Relaxed structures from a DFT study of Ti(NH2)I3 adsorbed on N/Ti-terminated TiN(100)

They can include metastable forms and reference structures, such as a clean host or a free molecule. Learned potentials proposed many of the starting structures, and made any amorphous part.

A slab (H2I3N49Ti49), relaxed in rev-vdW-DF2 with the first 48 atoms held:
103
Lattice="10.7848 0 0 -4.148 9.9552 0 0 0 25" pbc="T T F"
N 0.01 0 6
Ti 2.084 0.415 6
N 4.158 0.83 6
Ti 6.232 1.244 6
N 8.306 1.659 6
Ti -0.405 2.074 6
N 1.669 2.489 6
Ti 3.743 2.904 6
N 5.817 3.318 6
Ti 7.891 3.733 6
N -0.82 4.148 6
Ti 1.254 4.563 6
N 3.328 4.978 6
Ti 5.402 5.392 6
N 7.476 5.807 6
Ti -1.234 6.222 6
N 0.84 6.637 6
Ti 2.914 7.052 6
N 4.988 7.466 6
Ti 7.062 7.881 6
N -1.649 8.296 6
Ti 0.425 8.711 6
N 2.499 9.126 6
Ti 4.573 9.54 6
Ti 0.01 0 8.115
N 2.084 0.415 8.115
Ti 4.158 0.83 8.115
N 6.232 1.244 8.115
Ti 8.306 1.659 8.115
N -0.405 2.074 8.115
Ti 1.669 2.489 8.115
N 3.743 2.904 8.115
Ti 5.817 3.318 8.115
N 7.891 3.733 8.115
Ti -0.82 4.148 8.115
N 1.254 4.563 8.115
Ti 3.328 4.978 8.115
N 5.402 5.392 8.115
Ti 7.476 5.807 8.115
N -1.234 6.222 8.115
Ti 0.84 6.637 8.115
N 2.914 7.052 8.115
Ti 4.988 7.466 8.115
N 7.062 7.881 8.115
Ti -1.649 8.296 8.115
N 0.425 8.711 8.115
Ti 2.499 9.126 8.115
N 4.573 9.54 8.115
Ti 2.043 0.436 10.228
N 4.155 0.829 10.238
Ti 6.253 1.25 10.219
Ti 3.721 2.897 10.218
N 5.819 3.319 10.237
Ti 7.926 3.711 10.229
Ti 1.236 4.537 10.229
N 3.327 4.979 10.24
Ti 5.411 5.388 10.208
N 7.477 5.808 10.242
Ti -1.232 6.197 10.218
N 0.841 6.635 10.241
Ti 2.912 7.053 10.216
N 4.987 7.469 10.24
Ti 7.058 7.91 10.222
N -1.65 8.298 10.237
Ti 0.419 8.716 10.21
N 2.502 9.126 10.242
Ti 4.597 9.568 10.229
N 0.007 0.008 10.255
N 8.318 1.661 10.262
N 1.657 2.487 10.262
N -0.817 4.136 10.263
Ti -0.405 2.073 10.411
Ti 4.17 0.818 12.227
Ti 5.805 3.334 12.224
Ti 3.335 4.997 12.231
Ti 7.461 5.811 12.23
Ti 0.854 6.648 12.235
Ti 4.975 7.452 12.225
Ti -1.632 8.289 12.219
Ti 2.491 9.107 12.235
N 2.104 0.397 12.335
N 6.195 1.239 12.321
N 3.778 2.916 12.319
N 7.867 3.747 12.34
N 1.276 4.588 12.344
N -1.24 6.259 12.318
N 4.558 9.511 12.34
Ti 8.224 1.642 12.354
Ti 1.75 2.507 12.353
Ti -0.832 4.224 12.362
N 5.401 5.394 12.375
N 2.916 7.052 12.38
N 7.066 7.855 12.355
N 0.424 8.71 12.377
Ti 6.657 9.898 12.403
N -0.407 2.086 12.503
Ti -0.393 2.015 14.459
N -4.14 9.95 14.558
H 5.915 9.366 14.977
H -3.243 9.687 14.978
I 7.816 1.395 15.249
I 2.224 2.425 15.248
I -0.919 4.658 15.23

A slab (H2I3N49Ti49), relaxed in rev-vdW-DF2 with the first 48 atoms held:
103
Lattice="10.7848 0 0 -4.148 9.9552 0 0 0 25" pbc="T T F"
N 0.01 0 6
Ti 2.084 0.415 6
N 4.158 0.83 6
Ti 6.232 1.244 6
N 8.306 1.659 6
Ti -0.405 2.074 6
N 1.669 2.489 6
Ti 3.743 2.904 6
N 5.817 3.318 6
Ti 7.891 3.733 6
N -0.82 4.148 6
Ti 1.254 4.563 6
N 3.328 4.978 6
Ti 5.402 5.392 6
N 7.476 5.807 6
Ti -1.234 6.222 6
N 0.84 6.637 6
Ti 2.914 7.052 6
N 4.988 7.466 6
Ti 7.062 7.881 6
N -1.649 8.296 6
Ti 0.425 8.711 6
N 2.499 9.126 6
Ti 4.573 9.54 6
Ti 0.01 0 8.115
N 2.084 0.415 8.115
Ti 4.158 0.83 8.115
N 6.232 1.244 8.115
Ti 8.306 1.659 8.115
N -0.405 2.074 8.115
Ti 1.669 2.489 8.115
N 3.743 2.904 8.115
Ti 5.817 3.318 8.115
N 7.891 3.733 8.115
Ti -0.82 4.148 8.115
N 1.254 4.563 8.115
Ti 3.328 4.978 8.115
N 5.402 5.392 8.115
Ti 7.476 5.807 8.115
N -1.234 6.222 8.115
Ti 0.84 6.637 8.115
N 2.914 7.052 8.115
Ti 4.988 7.466 8.115
N 7.062 7.881 8.115
Ti -1.649 8.296 8.115
N 0.425 8.711 8.115
Ti 2.499 9.126 8.115
N 4.573 9.54 8.115
N 0.007 -0.001 10.238
Ti 2.105 0.421 10.218
Ti -0.426 2.068 10.217
N 1.671 2.489 10.237
Ti 3.778 2.882 10.229
Ti 7.873 3.707 10.229
N -0.821 4.149 10.24
Ti 1.263 4.559 10.208
N 3.329 4.978 10.242
Ti 5.405 5.368 10.218
N 7.478 5.806 10.241
Ti -1.236 6.223 10.216
N 0.839 6.639 10.24
Ti 2.91 7.081 10.222
N 4.986 7.468 10.237
Ti 7.056 7.886 10.21
N -1.646 8.296 10.242
Ti 0.449 8.738 10.229
Ti 4.532 9.562 10.228
N 4.17 0.831 10.262
N 8.294 1.658 10.262
N 5.82 3.307 10.263
N 2.496 9.134 10.255
Ti 6.232 1.244 10.411
Ti 1.657 2.504 12.224
Ti -0.813 4.168 12.231
Ti 3.313 4.982 12.23
Ti 7.491 5.819 12.235
Ti 0.827 6.623 12.225
Ti 5.005 7.46 12.219
Ti -1.658 8.278 12.235
Ti -4.126 9.943 12.227
N 2.046 0.409 12.321
N -0.37 2.086 12.319
N 3.719 2.918 12.34
N 7.913 3.759 12.343
N 5.397 5.429 12.317
N 0.409 8.682 12.34
N 4.593 9.523 12.335
Ti 4.076 0.812 12.354
Ti 8.387 1.677 12.353
Ti 5.805 3.394 12.362
N 1.254 4.565 12.375
N -1.232 6.222 12.381
N 2.918 7.026 12.355
N 7.061 7.88 12.378
Ti 2.509 9.069 12.403
N 6.229 1.256 12.502
Ti 6.244 1.185 14.459
N 2.497 9.122 14.559
H 1.767 8.537 14.977
H 3.394 8.858 14.978
I 3.667 0.566 15.248
I 8.861 1.597 15.248
I 5.718 3.829 15.229
